Relaxed point defects in Mg4ZnSe5 (R3m)

Each is one defect in a periodic cell, named by the atoms that it adds and removes. Nearby atoms may have rearranged, and its site needn't be the most stable one. Unless it was free, the lattice is the bulk crystal's, which may come from another functional.

P in place of one Se atom (Mg28PSe34Zn7, charge +1), relaxed in r2SCAN+rVV10:
70
Lattice="-8.2926 -7.1816 0 2.0732 -10.7724 0 0 -2.3939 16.9885" pbc="T T T"
Mg -6.304 -10.766 0.025
Mg 2.032 -10.731 0.049
Mg -0.021 -7.187 0.037
Mg -2.036 -3.667 0.004
Se -4.191 -4.793 0.802
Se -4.192 -11.98 0.858
Se -0.025 -12.032 0.851
Se -6.236 -8.36 0.863
Se -2.117 -8.413 0.862
Se -6.269 -15.537 1.051
Se 0.007 -4.836 1.056
Mg -3.742 -11.716 3.282
Mg -4.367 -4.818 3.327
Mg -0.02 -12.19 3.389
Mg -6.296 -8.364 3.406
Mg -2.183 -8.381 3.416
Mg -6.457 -15.65 3.659
Mg -0.125 -4.91 3.67
Se -0.228 -9.817 4.221
Se -2.336 -5.994 4.232
Se -4.284 -16.768 4.335
Se 0.014 -2.463 4.334
Se -2.145 -13.267 4.357
Se -4.255 -9.563 4.371
P -7.021 -13.645 5.177
Zn -0.045 -9.739 6.634
Zn -2.239 -5.931 6.646
Zn -4.161 -16.732 6.764
Zn -1.955 -13.175 6.821
Zn -5.638 -12.843 6.78
Zn -4.071 -9.499 6.827
Zn 0.07 -2.362 6.765
Se -0.047 -7.216 7.017
Se -6.227 -17.929 7.51
Se -2.066 -10.8 7.548
Se -1.975 -3.601 7.518
Se -3.968 -14.369 7.632
Se -6.115 -10.634 7.632
Se -4.169 -7.141 7.558
Mg 0.162 -7.077 9.898
Mg -6.165 -17.915 10.091
Mg -1.983 -10.737 10.121
Mg -4.072 -7.132 10.128
Mg -2.002 -3.56 10.106
Mg -4.024 -14.318 10.201
Mg -6.119 -10.689 10.195
Se -1.905 -8.289 10.833
Se -6.163 -15.499 10.916
Se 0.09 -4.761 10.937
Se -1.967 -15.537 11.039
Se -4.055 -11.914 11.018
Se 0.079 -11.944 10.99
Se -6.156 -8.294 11.01
Mg -1.995 -8.354 13.445
Mg -6.226 -15.522 13.51
Mg 0.028 -4.764 13.532
Mg -2.034 -15.575 13.604
Mg -4.123 -11.951 13.58
Mg 0.039 -11.952 13.561
Mg -6.204 -8.342 13.573
Se -4.164 -16.719 14.431
Se -2.042 -13.162 14.411
Se -6.207 -13.148 14.447
Se 0.027 -9.558 14.446
Se -4.086 -9.53 14.357
Se -2.012 -6.003 14.428
Se 0.029 -2.377 14.462
Mg -2.08 -13.194 16.946
Mg -4.158 -9.585 16.916
Mg -4.231 -16.793 16.985

P in place of one Se atom (Mg28PSe34Zn7, charge +3), relaxed in r2SCAN+rVV10:
70
Lattice="-8.2926 -7.1816 0 2.0732 -10.7724 0 0 -2.3939 16.9885" pbc="T T T"
Mg -4.13 -14.389 0.017
Mg -2.075 -10.791 0.023
Mg 2.053 -10.775 0.025
Mg -4.15 -7.186 0.01
Mg -0.06 -7.21 0.043
Mg -2.067 -3.596 0.022
Mg -6.204 -10.708 0.058
Se 0.019 -4.79 0.841
Se -6.237 -15.55 0.86
Se -4.157 -11.988 0.879
Se -0.008 -11.984 0.906
Se -2.11 -8.406 0.902
Se -6.233 -8.336 0.928
Se -4.147 -4.79 0.876
Mg -6.358 -15.499 3.399
Mg -4.252 -11.883 3.419
Mg -0.151 -11.946 3.422
Mg -2.163 -8.305 3.427
Mg -4.283 -4.755 3.399
Mg -0.098 -4.715 3.361
Mg -6.297 -8.316 3.456
Se -2.195 -5.885 4.236
Se -4.29 -16.689 4.325
Se -6.325 -13.099 4.269
Se -0.109 -9.552 4.306
Se -4.229 -9.507 4.312
Se -0.109 -2.321 4.338
Se -2.222 -13.142 4.363
Zn -6.552 -13.038 6.642
Zn -1.648 -12.711 6.599
Zn -2.404 -5.859 6.62
Zn -0.082 -2.964 6.598
Zn -4.204 -16.751 6.693
Zn -4.289 -9.475 6.698
Zn -0.346 -9.279 6.668
Se -0.334 -6.95 7.37
Se -6.271 -10.742 7.573
Se -2.208 -10.621 7.596
Se -4.306 -7.122 7.565
Se -2.191 -3.526 7.61
Se -6.466 -17.397 7.785
Se -4.704 -14.441 7.751
P -6 -15.657 9.257
Mg 0.033 -7.194 9.857
Mg -5.911 -18.297 10.145
Mg -6.055 -10.924 10.148
Mg -3.918 -7.29 10.117
Mg -3.713 -14.486 10.16
Mg -1.935 -10.868 10.16
Mg -1.847 -3.633 10.202
Se -3.994 -12.15 11.008
Se 0.204 -11.985 11.02
Se -5.936 -8.536 11.043
Se -1.837 -8.48 10.979
Se 0.188 -4.936 10.999
Se -3.861 -4.932 11.06
Mg -1.964 -15.594 13.637
Mg -4.016 -12.01 13.594
Mg 0.107 -12.042 13.607
Mg -6.136 -8.482 13.624
Mg -2.014 -8.392 13.556
Mg 0.053 -4.85 13.582
Mg -6.184 -15.58 14.212
Se -4.06 -16.825 14.397
Se -1.974 -13.212 14.45
Se -4.045 -9.626 14.437
Se 0.007 -9.65 14.449
Se 0.081 -2.468 14.449
Se -6.127 -13.133 14.461
Se -1.992 -6.039 14.458

P in place of one Se atom (Mg28PSe34Zn7, charge +2, atomic moments summing to 0.5 μB), relaxed in r2SCAN+rVV10:
70
Lattice="-8.2926 -7.1816 0 2.0732 -10.7724 0 0 -2.3939 16.9885" pbc="T T T"
Mg -6.267 -10.74 0.001
Mg 2.042 -10.743 0.016
Se -4.175 -11.974 0.842
Se -4.171 -4.793 0.814
Se -0.01 -12.019 0.868
Se -2.109 -8.414 0.859
Se -6.231 -8.345 0.874
Se -6.265 -15.517 0.966
Se 0.024 -4.837 0.977
Mg -3.665 -11.67 3.235
Mg -4.358 -4.792 3.324
Mg 0.024 -12.188 3.394
Mg -2.194 -8.383 3.396
Mg -6.292 -8.336 3.404
Mg -6.47 -15.709 3.483
Mg -0.201 -4.888 3.501
Se -0.205 -9.783 4.238
Se -2.32 -5.999 4.238
Se -4.319 -16.707 4.342
Se 0.055 -2.516 4.347
Se -2.115 -13.242 4.358
Se -4.254 -9.55 4.364
P -7.102 -13.666 5.39
Zn -2.317 -5.893 6.647
Zn -0.045 -9.834 6.652
Zn -4.183 -16.75 6.776
Zn -1.954 -13.169 6.814
Zn -4.056 -9.499 6.808
Zn 0.045 -2.397 6.782
Zn -5.612 -12.839 6.91
Se -0.111 -7.243 7.106
Se -6.229 -17.961 7.518
Se -1.993 -3.609 7.534
Se -3.951 -14.388 7.642
Se -2.077 -10.806 7.561
Se -6.108 -10.621 7.639
Se -4.19 -7.149 7.553
Mg 0.152 -7.081 10.033
Mg -6.173 -17.925 10.113
Mg -1.988 -10.742 10.144
Mg -4.087 -7.133 10.137
Mg -2.012 -3.562 10.131
Mg -4.024 -14.32 10.229
Mg -6.118 -10.693 10.22
Se -1.933 -8.298 10.839
Se -6.15 -15.514 10.928
Se -1.97 -15.544 11.034
Se -4.058 -11.918 11.017
Se 0.071 -11.948 10.984
Se -6.161 -8.299 11.005
Se 0.086 -4.742 10.952
Mg -6.211 -15.522 13.523
Mg -2.009 -8.35 13.452
Mg 0.032 -4.758 13.545
Mg -2.029 -15.572 13.597
Mg 0.041 -11.955 13.551
Mg -4.116 -11.949 13.581
Mg -6.198 -8.345 13.569
Se -4.15 -16.723 14.42
Se -2.034 -13.161 14.4
Se -6.199 -13.144 14.437
Se 0.025 -9.556 14.407
Se -4.088 -9.532 14.361
Se -2.011 -5.997 14.422
Se 0.032 -2.371 14.45
Mg -2.063 -13.192 16.923
Mg -4.152 -9.581 16.91
Mg -4.186 -16.78 16.959
Mg -0.042 -9.587 16.959
Mg -2.045 -6.036 16.971

P in place of one Se atom (Mg64PSe79Zn16, charge -1), relaxed in r2SCAN+rVV10:
160
Lattice="-16.5852 0 0 -8.2926 -14.3632 0 -8.2926 4.7877 16.9885" pbc="T T T"
Mg -20.73 -14.357 0.011
Mg -16.586 -14.362 -0.001
Mg -12.442 -14.359 0.009
Mg -22.801 -10.774 0.01
Mg -18.645 -10.765 0.027
Mg -14.531 -10.765 0.026
Mg -10.376 -10.776 0.009
Mg -16.589 -7.202 0.026
Mg -12.446 -7.185 -0.001
Mg -4.146 -7.185 -0.001
Mg -18.654 -3.598 0.01
Mg -14.517 -3.597 0.009
Mg -16.586 -0.001 0.007
Se -20.731 -11.968 0.897
Se -16.588 -11.991 0.886
Se -12.445 -11.969 0.896
Se -8.295 -11.969 0.89
Se -18.679 -8.37 0.886
Se -14.498 -8.37 0.886
Se -10.366 -8.377 0.882
Se -6.228 -8.375 0.882
Se -16.585 -4.793 0.896
Se -12.435 -4.787 0.882
Se -8.293 -4.788 0.881
Se -4.15 -4.787 0.883
Se -14.512 -1.198 0.89
Se -10.366 -1.203 0.883
Se -6.22 -1.204 0.882
Se -2.074 -1.199 0.89
Mg -24.879 -11.969 3.46
Mg -20.709 -11.953 3.474
Mg -12.465 -11.957 3.472
Mg -16.587 -11.871 3.495
Mg -22.804 -8.378 3.454
Mg -18.575 -8.429 3.495
Mg -14.6 -8.429 3.494
Mg -10.372 -8.38 3.454
Mg -20.725 -4.792 3.455
Mg -16.582 -4.817 3.472
Mg -12.438 -4.79 3.453
Mg -8.291 -4.786 3.451
Mg -18.657 -1.2 3.46
Mg -14.51 -1.197 3.461
Mg -10.363 -1.191 3.455
Mg -6.219 -1.195 3.454
Se -24.879 -9.573 4.315
Se -20.745 -9.559 4.316
P -16.587 -9.576 4.263
Se -12.429 -9.563 4.313
Se -22.807 -5.981 4.316
Se -18.672 -5.983 4.315
Se -14.491 -5.983 4.311
Se -10.358 -5.982 4.315
Se -20.732 -2.396 4.316
Se -16.583 -2.401 4.313
Se -12.435 -2.394 4.315
Se -8.291 -2.397 4.317
Se -18.665 1.199 4.311
Se -14.507 1.201 4.314
Se -10.361 1.183 4.317
Se -6.227 1.18 4.316
Zn -16.577 -9.56 6.522
Zn -24.871 -9.57 6.765
Zn -20.701 -9.581 6.761
Zn -12.459 -9.581 6.757
Zn -22.781 -5.979 6.768
Zn -18.622 -5.984 6.759
Zn -14.532 -5.983 6.754
Zn -10.366 -5.977 6.766
Zn -20.719 -2.38 6.766
Zn -16.58 -2.388 6.762
Zn -12.44 -2.376 6.765
Zn -8.287 -2.37 6.769
Zn -18.663 1.21 6.76
Zn -14.506 1.211 6.764
Zn -10.366 1.237 6.762
Zn -6.213 1.235 6.76
Se -26.947 -10.764 7.521
Se -22.801 -10.764 7.522
Se -18.65 -10.762 7.528
Se -14.513 -10.762 7.528
Se -24.868 -7.172 7.521
Se -20.715 -7.177 7.522
Se -16.577 -7.178 7.529
Se -12.438 -7.175 7.519
Se -22.799 -3.581 7.523
Se -18.653 -3.581 7.523
Se -14.506 -3.581 7.522
Se -10.362 -3.58 7.523
Se -20.728 0.006 7.523
Se -16.585 0.008 7.514
Se -12.439 0.009 7.523
Se -8.29 0.015 7.522
Mg -26.953 -10.772 10.085
Mg -22.799 -10.771 10.085
Mg -18.656 -10.77 10.072
Mg -14.511 -10.77 10.074
Mg -24.876 -7.181 10.09
Mg -20.725 -7.183 10.084
Mg -16.582 -7.181 10.074
Mg -12.44 -7.182 10.083
Mg -22.804 -3.59 10.09
Mg -18.656 -3.594 10.086
Mg -14.512 -3.593 10.086
Mg -10.365 -3.589 10.09
Mg -20.734 0.004 10.086
Mg -16.585 0 10.079
Mg -12.436 0.005 10.086
Mg -8.292 0.007 10.084
Se -26.95 -8.377 10.976
Se -22.801 -8.377 10.976
Se -18.655 -8.377 10.978
Se -14.509 -8.377 10.979
Se -24.877 -4.787 10.98
Se -20.731 -4.788 10.977
Se -16.584 -4.786 10.98
Se -12.437 -4.787 10.976
Se -22.806 -1.196 10.977
Se -18.658 -1.196 10.967
Se -14.512 -1.195 10.966
Se -10.363 -1.194 10.976
Se -20.73 2.395 10.98
Se -16.583 2.394 10.966
Se -12.437 2.396 10.981
Se -8.291 2.397 10.978
Mg -26.951 -8.376 13.543
Mg -22.804 -8.376 13.542
Mg -18.658 -8.379 13.537
Mg -14.511 -8.379 13.539
Mg -24.879 -4.789 13.549
Mg -20.736 -4.791 13.543
Mg -16.586 -4.791 13.54
Mg -12.436 -4.79 13.542
Mg -22.81 -1.2 13.542
Mg -18.66 -1.198 13.528
Mg -14.513 -1.198 13.527
Mg -10.363 -1.199 13.542
Mg -20.734 2.395 13.541
Mg -16.585 2.392 13.528
Mg -12.436 2.394 13.54
Mg -8.292 2.394 13.537
Se -29.024 -9.575 14.432
Se -24.877 -9.582 14.417
Se -20.731 -9.575 14.43
Se -16.585 -9.576 14.43
Se -26.952 -5.986 14.435
Se -22.805 -5.986 14.435
Se -18.66 -5.986 14.43
Se -14.512 -5.985 14.431
Se -24.879 -2.394 14.435
Se -20.729 -2.392 14.417
Se -16.586 -2.392 14.418
Se -12.444 -2.392 14.417
Se -22.805 1.196 14.43
Se -18.657 1.196 14.418
Se -14.513 1.195 14.418
Se -10.364 1.196 14.43
Mg -16.59 -2.395 16.984
Mg -18.66 1.196 16.984
Mg -14.511 1.195 16.984

P in place of one Se atom (Mg64PSe79Zn16, atomic moments summing to 0.5 μB), relaxed in r2SCAN+rVV10:
160
Lattice="-16.5852 0 0 -8.2926 -14.3632 0 -8.2926 4.7877 16.9885" pbc="T T T"
Mg -10.363 -10.77 0.005
Mg -6.223 -10.77 0.007
Mg -16.603 -7.191 0.011
Mg -12.445 -7.181 0.007
Mg -8.298 -7.172 0.001
Mg -18.661 -3.594 0.007
Mg -14.521 -3.597 0.005
Mg -10.377 -3.587 0.022
Mg -6.224 -3.584 0.005
Mg -16.587 -0.002 0.007
Mg -12.443 -0.001 0.005
Mg -8.297 -0.003 0.002
Mg -4.145 0 0.006
Se -20.735 -11.97 0.893
Se -16.582 -11.955 0.858
Se -12.436 -11.968 0.893
Se -8.293 -11.97 0.896
Se -18.682 -8.374 0.891
Se -14.52 -8.394 0.884
Se -10.369 -8.375 0.892
Se -6.23 -8.374 0.889
Se -16.591 -4.796 0.897
Se -12.451 -4.792 0.907
Se -8.297 -4.779 0.898
Se -4.153 -4.782 0.893
Se -14.516 -1.202 0.893
Se -10.369 -1.188 0.906
Se -6.222 -1.189 0.897
Se -2.074 -1.199 0.895
Mg -16.486 -11.892 3.4
Mg -14.506 -8.525 3.436
Mg -24.863 -11.974 3.459
Mg -20.724 -11.965 3.456
Mg -12.4 -11.99 3.458
Mg -22.828 -8.367 3.453
Mg -18.71 -8.384 3.465
Mg -10.36 -8.37 3.454
Mg -20.745 -4.78 3.458
Mg -16.593 -4.828 3.46
Mg -12.474 -4.819 3.471
Mg -8.306 -4.767 3.462
Mg -18.648 -1.217 3.458
Mg -14.514 -1.211 3.458
Mg -10.356 -1.15 3.469
Mg -6.22 -1.182 3.459
Se -18.588 -13.079 4.309
Se -24.885 -9.581 4.321
Se -20.78 -9.58 4.323
Se -12.406 -9.606 4.332
Se -14.546 -6.097 4.315
Se -22.821 -5.973 4.316
Se -18.682 -5.981 4.321
Se -10.375 -5.978 4.322
Se -20.736 -2.385 4.317
Se -16.578 -2.427 4.315
Se -12.428 -2.399 4.312
Se -8.295 -2.37 4.324
Se -18.63 1.175 4.321
Se -14.496 1.185 4.317
Se -6.196 1.216 4.322
P -16.688 -9.51 4.404
Zn -16.57 -9.524 6.707
Zn -24.863 -9.572 6.771
Zn -20.727 -9.592 6.771
Zn -12.423 -9.581 6.787
Zn -22.794 -5.975 6.767
Zn -18.66 -5.982 6.767
Zn -14.516 -6.008 6.773
Zn -10.352 -5.969 6.773
Zn -20.731 -2.374 6.767
Zn -16.582 -2.411 6.767
Zn -12.425 -2.38 6.765
Zn -8.279 -2.366 6.774
Zn -18.641 1.195 6.771
Zn -14.501 1.19 6.767
Zn -10.345 1.235 6.771
Zn -6.209 1.24 6.779
Se -26.932 -10.776 7.528
Se -22.802 -10.783 7.527
Se -18.647 -10.754 7.532
Se -14.503 -10.749 7.542
Se -24.868 -7.177 7.522
Se -20.732 -7.189 7.524
Se -12.425 -7.179 7.521
Se -22.799 -3.581 7.523
Se -18.665 -3.586 7.522
Se -14.497 -3.599 7.507
Se -10.352 -3.575 7.523
Se -20.727 0.016 7.522
Se -16.573 -0.015 7.522
Se -12.417 0.012 7.512
Se -8.281 0.024 7.523
Se -16.591 -7.156 7.556
Mg -26.949 -10.775 10.099
Mg -22.805 -10.777 10.099
Mg -18.653 -10.765 10.098
Mg -14.509 -10.768 10.1
Mg -24.877 -7.181 10.094
Mg -20.732 -7.182 10.093
Mg -16.586 -7.178 10.12
Mg -12.438 -7.18 10.094
Mg -22.804 -3.589 10.093
Mg -18.658 -3.588 10.093
Mg -14.512 -3.591 10.085
Mg -10.365 -3.586 10.094
Mg -20.733 0.002 10.094
Mg -16.586 -0.001 10.094
Mg -12.432 0.007 10.089
Mg -8.29 0.007 10.095
Se -26.95 -8.379 10.975
Se -22.805 -8.381 10.973
Se -18.662 -8.375 10.988
Se -14.509 -8.374 10.986
Se -24.878 -4.786 10.972
Se -20.73 -4.786 10.97
Se -16.584 -4.777 10.983
Se -12.44 -4.784 10.973
Se -22.805 -1.196 10.978
Se -18.661 -1.194 10.979
Se -14.507 -1.194 10.963
Se -10.362 -1.192 10.977
Se -20.729 2.393 10.982
Se -16.585 2.39 10.984
Se -12.435 2.397 10.979
Se -8.291 2.398 10.982
Mg -26.953 -8.379 13.54
Mg -22.804 -8.384 13.536
Mg -18.661 -8.377 13.549
Mg -14.513 -8.378 13.549
Mg -24.881 -4.786 13.537
Mg -20.727 -4.785 13.534
Mg -16.585 -4.782 13.547
Mg -12.444 -4.784 13.538
Mg -22.809 -1.199 13.543
Mg -18.663 -1.192 13.545
Mg -14.514 -1.192 13.53
Mg -10.366 -1.196 13.542
Mg -20.734 2.392 13.545
Mg -16.59 2.391 13.549
Mg -12.438 2.393 13.544
Mg -8.294 2.395 13.544
Se -29.025 -9.576 14.434
Se -24.879 -9.575 14.431
Se -20.733 -9.576 14.435
Se -16.588 -9.574 14.435
Se -26.955 -5.983 14.424
Se -22.801 -5.985 14.409
Se -18.658 -5.981 14.434
Se -14.514 -5.982 14.435
Se -24.881 -2.395 14.436
Se -20.735 -2.395 14.434
Se -16.586 -2.385 14.429
Se -12.445 -2.388 14.424
Se -22.808 1.195 14.434
Se -18.664 1.198 14.446
Se -14.513 1.199 14.432
Se -10.366 1.198 14.435
Mg -26.966 -5.972 16.984
Mg -22.792 -5.988 16.961
Mg -12.451 -2.387 16.986

Sb in place of one Se atom (Mg28SbSe34Zn7, charge +1), relaxed in r2SCAN+rVV10:
70
Lattice="-8.2926 -7.1816 0 2.0732 -10.7724 0 0 -2.3939 16.9885" pbc="T T T"
Mg -6.161 -10.723 0.012
Mg -2.031 -10.733 0.016
Mg -8.235 -7.144 0.02
Mg -4.096 -7.116 0.047
Mg -2.014 -3.58 0.064
Se -1.981 -8.317 0.815
Se -6.179 -15.517 0.881
Se -4.103 -11.928 0.925
Se 0.046 -11.94 0.869
Se -6.165 -8.333 0.916
Se 0.079 -4.791 0.87
Se -4.135 -4.723 0.919
Mg -6.273 -15.581 3.44
Mg -0.02 -12.004 3.401
Mg -2.101 -8.396 3.372
Mg 0.007 -4.885 3.423
Mg -4.216 -11.959 3.487
Mg -6.269 -8.351 3.473
Mg -4.234 -4.804 3.464
Se -2.147 -6.002 4.231
Se -0.031 -2.48 4.233
Se -2.118 -13.17 4.339
Se -4.182 -9.56 4.298
Se -0.057 -9.615 4.283
Se -4.224 -16.74 4.419
Se -6.228 -13.23 4.415
Zn -1.601 -12.895 6.637
Zn -2.339 -6.07 6.637
Zn -4.268 -9.605 6.719
Zn -0.121 -9.602 6.718
Zn -0.04 -2.591 6.65
Zn -6.49 -13.259 6.848
Zn -4.412 -16.965 6.852
Se 1.849 -11.032 7.411
Se -0.303 -7.213 7.42
Se -6.269 -10.863 7.527
Se -4.328 -7.244 7.542
Se -2.119 -3.709 7.528
Se -2.171 -10.76 7.558
Se -4.855 -14.778 8.138
Mg -6.216 -18.292 9.951
Mg -0.266 -7.006 9.965
Mg -6.177 -10.835 10.096
Mg -1.997 -10.677 10.124
Mg -4.229 -7.208 10.107
Mg -2.047 -3.583 10.111
Sb -6.233 -15.589 10.381
Mg -3.813 -14.184 10.441
Se -0.036 -12.005 11.003
Se -6.212 -8.472 11.011
Se -2.134 -8.323 11.009
Se 0.015 -4.725 11.005
Se -1.92 -15.637 11.077
Se -4.053 -11.818 11.076
Mg -5.969 -15.402 13.436
Mg -1.915 -15.526 13.643
Mg 0.104 -11.92 13.561
Mg -4.029 -11.841 13.638
Mg -6.137 -8.343 13.572
Mg -1.97 -8.307 13.56
Mg 0.087 -4.731 13.574
Se 0.206 -9.462 14.248
Se -4.033 -16.703 14.41
Se -6.1 -13.079 14.423
Se -1.974 -13.107 14.444
Se -8.206 -9.527 14.453
Se -4.037 -9.464 14.486
Se -1.937 -5.952 14.5
Mg 0.098 -9.527 16.854
Mg -4.117 -16.697 16.982

Sb in place of one Se atom (Mg28SbSe34Zn7, charge +3), loosely relaxed in r2SCAN+rVV10:
70
Lattice="-8.2926 -7.1816 0 2.0732 -10.7724 0 0 -2.3939 16.9885" pbc="T T T"
Mg -2.076 -3.55 0.017
Se -4.226 -11.943 0.736
Se -6.29 -15.493 0.778
Se -4.19 -4.741 0.84
Se -0.094 -11.921 0.942
Se -2.165 -8.356 0.852
Se -6.303 -8.255 0.908
Se -0.008 -4.75 1.02
Mg -6.412 -16.114 3.134
Mg -3.826 -11.594 3.113
Mg -4.295 -4.72 3.331
Mg -6.326 -8.258 3.423
Mg -2.228 -8.23 3.361
Mg -0.214 -11.936 3.47
Mg -0.332 -4.546 3.511
Se -4.282 -9.477 4.307
Se -0.215 -9.516 4.313
Se -2.288 -5.899 4.337
Se -0.127 -2.174 4.347
Se -2.375 -13.162 4.448
Se -4.306 -16.521 4.459
Zn -4.649 -14.166 5.654
Sb -6.877 -12.814 5.824
Zn -3.966 -9.707 6.718
Zn 0.077 -9.638 6.731
Zn -2.195 -6.011 6.776
Zn 0.049 -2.298 6.788
Zn -4.008 -16.955 6.986
Zn -1.791 -13.199 6.956
Se -6.18 -10.83 7.392
Se -0.01 -7.159 7.396
Se -1.949 -10.824 7.549
Se -1.867 -3.659 7.543
Se -6.178 -17.925 7.577
Se -4.069 -7.395 7.57
Se -3.669 -14.617 7.751
Mg -6.201 -10.861 10.121
Mg 0.09 -7.153 10.128
Mg -2.053 -3.614 10.146
Mg -6.203 -17.973 10.177
Mg -2.023 -10.772 10.154
Mg -4.104 -7.223 10.171
Mg -4.09 -14.391 10.294
Se -6.195 -8.45 10.891
Se -1.98 -8.368 10.929
Se -6.194 -15.575 10.986
Se -2.005 -15.62 11.024
Se -4.106 -11.966 10.955
Se 0.023 -11.996 10.967
Se 0.024 -4.801 10.971
Mg -4.164 -11.944 13.535
Mg -0.011 -11.939 13.53
Mg -6.237 -8.392 13.48
Mg -2.062 -8.347 13.516
Mg -0.011 -4.781 13.542
Mg -2.047 -15.575 13.581
Mg -6.243 -15.527 13.568
Se -4.161 -16.768 14.344
Se -2.081 -13.155 14.36
Se -6.232 -13.131 14.438
Se -0.017 -9.551 14.427
Se -4.15 -9.543 14.366
Se -0.02 -2.385 14.381
Se -2.049 -5.982 14.47
Mg -4.171 -16.755 16.866
Mg -2.113 -13.121 16.871
Mg 1.968 -13.135 16.898
Mg -4.213 -9.525 16.901
Mg -6.32 -13.051 16.975
Mg -0.119 -9.495 16.959

Sb in place of one Se atom (Mg28SbSe34Zn7, charge +2, atomic moments summing to 0.5 μB), loosely relaxed in r2SCAN+rVV10:
70
Lattice="-8.2926 -7.1816 0 2.0732 -10.7724 0 0 -2.3939 16.9885" pbc="T T T"
Se -6.287 -15.562 0.832
Se -4.182 -4.793 0.834
Se -4.197 -11.991 0.882
Se -0.022 -12.026 0.894
Se -6.245 -8.357 0.876
Se -2.124 -8.416 0.88
Se -0.01 -4.836 0.861
Mg -6.465 -15.901 3.294
Mg -3.702 -11.692 3.285
Mg -4.377 -4.799 3.348
Mg -0.362 -4.786 3.332
Mg -0.01 -12.17 3.429
Mg -6.279 -8.361 3.407
Mg -2.196 -8.375 3.417
Se -4.332 -16.732 4.331
Se -0.216 -9.774 4.277
Se -2.342 -5.995 4.275
Se 0.038 -2.5 4.337
Se -2.128 -13.254 4.388
Se -4.251 -9.551 4.393
Sb -6.979 -13.591 5.231
Zn -0.054 -9.78 6.713
Zn -2.265 -5.902 6.705
Zn -4.208 -16.749 6.777
Zn -1.922 -13.17 6.844
Zn -4.059 -9.47 6.842
Zn 0.06 -2.395 6.783
Zn -5.438 -12.756 7.051
Se -0.149 -7.269 7.221
Se -6.236 -17.961 7.523
Se -1.962 -3.6 7.542
Se -2.09 -10.811 7.566
Se -4.199 -7.119 7.552
Se -3.881 -14.421 7.709
Se -6.099 -10.566 7.704
Mg 0.136 -7.1 9.997
Mg -6.172 -17.926 10.12
Mg -1.996 -10.744 10.145
Mg -4.094 -7.128 10.135
Mg -1.999 -3.569 10.133
Mg -4.019 -14.332 10.28
Mg -6.12 -10.679 10.274
Se -1.95 -8.304 10.839
Se -6.162 -15.515 10.93
Se 0.09 -4.764 10.944
Se 0.066 -11.953 10.971
Se -4.057 -11.921 11.038
Se -6.162 -8.281 11.033
Se -1.953 -15.545 11.051
Mg -2.036 -8.356 13.436
Mg -6.223 -15.534 13.517
Mg 0.025 -11.975 13.531
Mg 0.032 -4.791 13.521
Mg -2.037 -15.564 13.599
Mg -4.111 -11.949 13.596
Mg -6.204 -8.343 13.587
Se -4.154 -16.717 14.422
Se -6.195 -13.156 14.431
Se -2.04 -13.165 14.438
Se 0.002 -9.572 14.364
Se -4.1 -9.535 14.385
Se -2.026 -6 14.399
Se 0.021 -2.403 14.406
Mg 2.027 -13.196 16.944
Mg -4.166 -9.581 16.929
Mg -0.084 -9.608 16.903
Mg -2.087 -6.02 16.932
Mg -4.184 -16.78 16.953
Mg -2.083 -13.201 16.963
Mg -6.259 -13.137 16.975
